Relaxed point defects in InAs (F-43m)

Each is one defect in a periodic cell, named by the atoms that it adds and removes. Nearby atoms may have rearranged, and its site needn't be the most stable one. Unless it was free, the lattice is the bulk crystal's, which may come from another functional.

Fe in place of one In atom (As27FeIn26, charge -1, atomic moments summing to 3.6 μB), loosely relaxed in r2SCAN+rVV10:
54
Lattice="9.1237 0 -9.1237 0 9.1237 -9.1237 9.1237 9.1237 0" pbc="T T T"
In 12.107 12.117 -18.219
In 15.227 15.238 -18.207
As 10.497 10.509 -16.868
As 16.806 16.827 -16.82
As 13.67 13.668 -16.74
In 12.115 9.175 -15.255
In 9.145 12.126 -15.251
In 15.196 12.17 -15.199
In 12.168 15.197 -15.204
In 18.219 15.246 -15.235
In 15.234 18.231 -15.231
As 10.645 7.609 -13.696
As 13.682 10.63 -13.688
As 7.6 10.65 -13.687
As 10.631 13.676 -13.691
As 16.737 13.676 -13.682
As 13.685 16.727 -13.686
In 12.169 6.103 -12.161
In 9.126 9.127 -12.171
In 12.174 12.171 -12.172
In 15.204 15.198 -12.167
In 15.252 9.178 -12.118
In 18.229 12.129 -12.122
In 9.16 15.246 -12.13
In 12.142 18.232 -12.136
As 10.648 4.562 -10.649
As 7.602 7.603 -10.645
As 13.699 7.611 -10.643
As 10.646 10.644 -10.642
As 4.557 10.654 -10.647
As 7.608 13.704 -10.636
As 13.697 13.67 -10.634
As 16.865 10.52 -10.511
As 10.571 16.829 -10.546
In 12.147 15.237 -9.155
In 9.124 6.079 -9.123
In 6.072 9.126 -9.124
In 12.177 9.128 -9.119
In 15.261 12.121 -9.149
In 9.125 12.172 -9.121
Fe 9.117 18.183 -9.129
As 7.598 4.562 -7.598
As 4.551 7.608 -7.599
As 10.643 7.604 -7.602
As 7.601 10.643 -7.604
As 13.692 10.653 -7.599
As 10.642 13.701 -7.607
In 3.04 3.059 -6.083
In 6.085 6.102 -6.077
In 9.123 9.127 -6.073
As 4.563 4.571 -4.558
As 10.648 10.649 -4.559
As 7.604 7.609 -4.545
In 6.091 3.059 -3.033

Fe in place of one In atom (As27FeIn26, charge +1, atomic moments summing to 3.6 μB), loosely relaxed in r2SCAN+rVV10:
54
Lattice="9.1237 0 -9.1237 0 9.1237 -9.1237 9.1237 9.1237 0" pbc="T T T"
As 10.495 10.505 -16.879
As 16.821 16.817 -16.821
As 13.676 13.675 -16.732
In 9.122 6.11 -15.222
In 12.133 9.163 -15.238
In 15.206 12.175 -15.206
As 10.647 7.606 -13.691
As 7.61 10.636 -13.68
As 13.684 10.645 -13.686
As 10.64 13.676 -13.694
As 16.73 13.677 -13.678
As 13.684 16.726 -13.687
In 6.082 6.09 -12.163
In 12.175 6.101 -12.171
In 9.13 9.123 -12.158
In 12.166 12.176 -12.163
In 9.124 3.026 -12.135
In 15.239 9.165 -12.131
As 10.647 4.563 -10.647
As 7.604 7.597 -10.643
As 13.692 7.607 -10.645
As 4.569 10.635 -10.638
As 10.645 10.642 -10.645
As 7.608 13.68 -10.64
As 13.693 13.678 -10.639
As 16.867 10.519 -10.5
As 10.553 16.818 -10.545
In 6.11 3.025 -9.118
In 12.135 3.022 -9.125
In 3.025 6.11 -9.12
In 9.123 6.086 -9.122
In 15.225 6.108 -9.12
In 6.09 9.123 -9.116
In 12.159 9.122 -9.129
In 9.126 12.164 -9.122
Fe 9.119 18.201 -9.127
As 7.6 4.562 -7.598
As 4.558 7.607 -7.598
As 10.642 7.597 -7.604
As 7.603 10.642 -7.601
As 13.678 10.635 -7.609
As 10.642 13.679 -7.604
In 6.103 0.024 -6.101
In 9.127 3.022 -6.112
In 3.043 3.056 -6.078
In 6.078 6.102 -6.069
In 12.165 6.087 -6.083
In 9.12 9.122 -6.087
As 4.563 4.556 -4.561
As 7.602 7.608 -4.552
As 10.637 10.635 -4.567
In 3.022 0.024 -3.02
In 6.085 3.057 -3.039
In 9.132 6.109 -3.021

Fe in place of one In atom (As27FeIn26, charge -3, atomic moments summing to 2.1 μB), relaxed in r2SCAN+rVV10:
54
Lattice="9.1237 0 -9.1237 0 9.1237 -9.1237 9.1237 9.1237 0" pbc="T T T"
In 12.122 12.116 -18.193
In 15.278 15.264 -18.164
As 10.494 10.523 -16.878
As 16.901 16.901 -16.904
As 13.687 13.678 -16.742
In 12.096 9.182 -15.273
In 18.161 15.265 -15.28
In 15.273 18.167 -15.275
In 9.179 12.114 -15.249
In 15.181 12.165 -15.181
In 12.186 15.178 -15.185
As 10.63 7.593 -13.72
As 7.589 10.642 -13.709
As 13.684 10.592 -13.686
As 10.63 13.677 -13.684
As 16.742 13.678 -13.686
As 13.686 16.748 -13.685
In 12.163 6.114 -12.158
In 9.122 9.125 -12.187
In 6.096 12.169 -12.152
In 12.188 12.165 -12.191
In 15.186 15.181 -12.186
In 15.276 9.186 -12.094
In 18.19 12.111 -12.117
In 9.208 15.263 -12.091
In 12.097 18.167 -12.097
As 10.653 4.544 -10.655
As 7.596 7.588 -10.651
As 4.54 10.643 -10.657
As 13.718 7.598 -10.63
As 10.646 10.641 -10.648
As 7.603 13.713 -10.643
As 13.684 13.679 -10.629
As 16.882 10.518 -10.486
As 10.47 16.901 -10.468
In 15.252 12.113 -9.179
In 12.093 15.265 -9.207
Fe 9.128 0.032 -9.119
In 9.125 6.059 -9.121
In 6.062 9.126 -9.125
In 12.186 9.126 -9.118
In 9.125 12.188 -9.121
As 7.592 4.544 -7.593
As 4.529 7.594 -7.615
As 10.652 7.588 -7.594
As 7.6 10.642 -7.599
As 13.708 10.646 -7.59
As 10.646 13.716 -7.6
In 6.09 6.114 -6.082
In 9.128 9.126 -6.058
In 12.154 12.168 -6.092
As 4.561 4.568 -4.561
As 7.617 7.598 -4.526
As 10.656 10.646 -4.536

Fe in place of one In atom (As27FeIn26, charge -2, atomic moments summing to 2.8 μB), loosely relaxed in r2SCAN+rVV10:
54
Lattice="9.1237 0 -9.1237 0 9.1237 -9.1237 9.1237 9.1237 0" pbc="T T T"
In 12.106 12.108 -18.203
In 15.256 15.257 -18.18
As 10.483 10.496 -16.888
As 16.862 16.87 -16.862
As 13.676 13.672 -16.745
In 12.105 9.187 -15.266
In 9.169 12.108 -15.265
In 18.185 15.258 -15.256
In 15.254 18.199 -15.254
In 15.192 12.174 -15.191
In 12.174 15.19 -15.198
As 10.642 7.603 -13.707
As 7.594 10.649 -13.698
As 13.684 10.62 -13.686
As 10.627 13.673 -13.695
As 16.742 13.676 -13.679
As 13.685 16.733 -13.686
In 12.165 6.108 -12.159
In 9.123 9.126 -12.182
In 6.095 12.178 -12.153
In 12.177 12.174 -12.179
In 15.197 15.191 -12.172
In 15.266 9.188 -12.103
In 18.202 12.111 -12.106
In 9.191 15.256 -12.114
In 12.118 18.2 -12.114
As 10.652 4.553 -10.654
As 4.552 10.65 -10.652
As 7.603 7.598 -10.646
As 13.707 7.606 -10.638
As 10.646 10.643 -10.645
As 7.607 13.711 -10.639
As 13.69 13.674 -10.627
As 16.885 10.501 -10.485
As 10.509 16.87 -10.509
In 15.264 12.11 -9.167
In 12.115 15.259 -9.186
In 9.125 6.063 -9.122
In 6.067 9.125 -9.124
In 12.182 9.127 -9.118
In 9.126 12.182 -9.121
Fe 9.122 18.208 -9.125
As 7.593 4.553 -7.593
As 4.542 7.604 -7.605
As 10.643 7.599 -7.601
As 7.601 10.643 -7.601
As 13.696 10.652 -7.593
As 10.643 13.709 -7.604
In 3.037 3.057 -6.084
In 6.088 6.109 -6.081
In 9.127 9.129 -6.063
As 4.565 4.573 -4.558
As 7.608 7.606 -4.538
As 10.653 10.652 -4.548

Fe in place of one In atom (As27FeIn26, atomic moments summing to 4.3 μB), loosely relaxed in r2SCAN+rVV10:
54
Lattice="9.1237 0 -9.1237 0 9.1237 -9.1237 9.1237 9.1237 0" pbc="T T T"
In 15.223 15.231 -18.233
As 10.503 10.521 -16.872
As 16.809 16.821 -16.809
As 13.674 13.672 -16.735
In 9.112 6.108 -15.22
In 12.13 9.154 -15.241
In 15.204 12.168 -15.205
In 12.165 15.202 -15.207
As 10.645 7.608 -13.691
As 7.605 10.643 -13.68
As 13.683 10.641 -13.687
As 10.638 13.674 -13.695
As 16.731 13.675 -13.677
As 13.685 16.722 -13.686
In 6.083 6.079 -12.162
In 12.174 6.098 -12.167
In 9.128 9.122 -12.161
In 12.166 12.168 -12.165
In 9.125 3.016 -12.132
In 15.239 9.157 -12.13
In 9.141 15.232 -12.145
As 10.646 4.568 -10.647
As 7.603 7.602 -10.644
As 13.691 7.611 -10.641
As 4.569 10.645 -10.646
As 10.644 10.643 -10.643
As 7.611 13.693 -10.636
As 13.693 13.674 -10.637
As 10.566 16.822 -10.557
As 16.859 10.532 -10.507
In 6.114 3.016 -9.117
In 3.027 6.107 -9.13
In 9.124 6.085 -9.122
In 6.085 9.124 -9.122
In 12.164 9.125 -9.122
In 9.125 12.163 -9.121
Fe 9.119 18.201 -9.127
As 7.601 4.567 -7.599
As 4.558 7.609 -7.602
As 10.643 7.602 -7.604
As 7.603 10.643 -7.604
As 13.68 10.645 -7.6
As 10.638 13.692 -7.607
In 6.101 0.009 -6.096
In 9.125 3.013 -6.115
In 3.04 3.06 -6.08
In 6.081 6.099 -6.073
In 9.123 9.124 -6.083
As 4.563 4.566 -4.56
As 7.606 7.611 -4.552
As 10.644 10.644 -4.566
In 3.026 0.009 -3.024
In 6.09 3.06 -3.037
In 3.009 3.012 -0.003
